Relaxed crystal structures

Sr2Rh9B6 (P6/mmm), relaxed in r2SCAN:
{"group": "P6/mmm", "cell": {"a": 5.676, "c": 8.44}, "sites": [["Sr", "2e", 0, 0, 0.2105], ["Rh", "3f", 0.5, 0, 0], ["Rh", "6i", 0.5, 0, 0.3362], ["B", "4h", "1/3", "2/3", 0.1676], ["B", "2d", "1/3", "2/3", 0.5]]}

SrRh3Ge2 (Imma), relaxed in r2SCAN:
{"group": "Imma", "cell": {"a": 7.339, "b": 9.967, "c": 5.749}, "sites": [["Sr", "4e", 0, 0.25, 0.7287], ["Rh", "4c", 0.25, 0.25, 0.25], ["Rh", "8f", 0.2734, 0, 0], ["Ge", "8h", 0, 0.081, 0.2165]]}

SrRh3Sn2 (P6/mmm), relaxed in r2SCAN:
{"group": "P6/mmm", "cell": {"a": 5.942, "c": 3.997}, "sites": [["Sr", "1a", 0, 0, 0], ["Rh", "3g", 0.5, 0, 0.5], ["Sn", "2c", "1/3", "2/3", 0]]}

SrRh3Pb2 (P6/mmm), relaxed in r2SCAN:
{"group": "P6/mmm", "cell": {"a": 6.014, "c": 4.126}, "sites": [["Sr", "1a", 0, 0, 0], ["Rh", "3g", 0.5, 0, 0.5], ["Pb", "2c", "1/3", "2/3", 0]]}

SrRh3Sb2 (P6/mmm), relaxed in r2SCAN:
{"group": "P6/mmm", "cell": {"a": 5.923, "c": 4.02}, "sites": [["Sr", "1a", 0, 0, 0], ["Rh", "3g", 0.5, 0, 0.5], ["Sb", "2c", "1/3", "2/3", 0]]}
